Relaxed surfaces of TaGaZr2O8 (I-4)

Miller indices refer to the conventional cell with roughly a = 5.0 Å, c = 10.6 Å. A slab's termination, or an adsorbate's site, needn't be the most stable one. Unless it was free, the lattice is the bulk crystal's, which may come from another functional.

A (231) slab (8 Ga, 64 O, 8 Ta and 16 Zr atoms), relaxed in r2SCAN with the first 36 atoms held:
96
Lattice="6.3161 0 0 -2.8225 15.0319 0 0 0 25.7972" pbc="T T F"
O 4.512 6.217 10.92
Ta 1.532 13.015 10.964
O 2.882 3.797 11.245
O 0.672 5.152 11.213
Zr 5.12 4.078 11.306
O -0.134 12.257 11.453
O 4.841 1.968 11.649
O 4.081 9.074 11.607
Zr -0.43 10.173 11.648
O 1.844 10.601 11.715
Ga 3.158 1.237 11.99
O 0.061 7.941 12.016
O 0.588 0.533 12.289
Ta 3.924 7.332 12.333
O 2.452 13.146 12.614
O 0.241 14.5 12.581
Zr -1.626 13.427 12.675
O 2.259 6.574 12.822
O 0.157 3.391 12.976
Zr 1.962 4.49 13.017
O -1.905 11.316 13.018
O 4.236 4.918 13.084
O 2.453 2.258 13.385
Ga 2.728 10.585 13.359
Ta 0 1.649 13.702
O 0.158 9.882 13.657
O 4.844 7.463 13.983
Zr 0.766 7.744 14.044
O 2.634 8.817 13.95
O 4.651 0.891 14.19
O -0.273 12.74 14.345
O 0.487 5.633 14.387
Zr 1.532 13.839 14.386
O -2.51 14.267 14.453
Ga 5.12 4.902 14.728
O 2.023 11.607 14.753
O -0.196 10.464 7.132
O 3.206 12.787 7.399
Zr 1.526 11.778 7.632
O 0.646 3.781 7.782
O 4.044 8.238 7.934
O 2.237 10.03 7.984
O 2.906 2.549 8.273
O 0.05 13.312 8.307
O 1.079 0.189 8.418
Ga 5.434 3.081 8.357
Ta -0.768 9.304 8.433
O 5.058 1.326 8.511
Ga -1.835 13.321 8.576
Zr 3.099 0.53 8.743
O 2.236 5.529 8.738
Zr 3.942 6.527 9.016
O -0.3 7.34 9.068
O 4.604 4.459 9.206
Ta 1.912 3.767 9.264
O -1.768 10.489 9.554
O 2.025 11.883 9.596
O 0.493 9.591 9.905
Zr 2.611 9.736 9.938
O 0.299 2.853 10.099
Zr 0.047 0.75 10.175
O 1.584 14.704 10.184
O 2.479 7.644 10.258
O 2.218 1.095 10.427
O -2.356 13.605 10.48
Ga 0.739 6.918 10.566
O 2.61 4.301 15.202
Ta -0.377 11.009 15.196
O 0.978 1.672 15.322
O 5.15 3.129 15.292
Zr 3.083 2.266 15.481
O 4.25 10.191 15.564
O -0.056 8.533 15.83
Zr 4.022 8.125 15.876
O 2.227 6.907 15.988
O 2.821 0.016 16.135
O 4.688 6.02 16.116
Ga -1.734 14.213 16.169
O 1.972 13.393 16.433
Zr 2.725 11.326 16.576
O -1.826 12.436 16.589
O 0.587 11.059 16.749
Zr -0.03 2.404 16.923
Ta 1.86 5.072 16.952
O 1.969 3.002 17.144
Ga 1.183 8.145 17.115
O 2.535 9.338 17.144
O 4.318 1.841 17.308
O 0.051 0.289 17.375
O 0.034 4.379 17.539
Ta 1.536 14.921 17.519
O 4.589 7.864 17.856
Zr 5.049 6.032 18.02
O 0.794 6.616 18.045
O 3.157 5.152 18.234
O 1.077 14.411 19.108
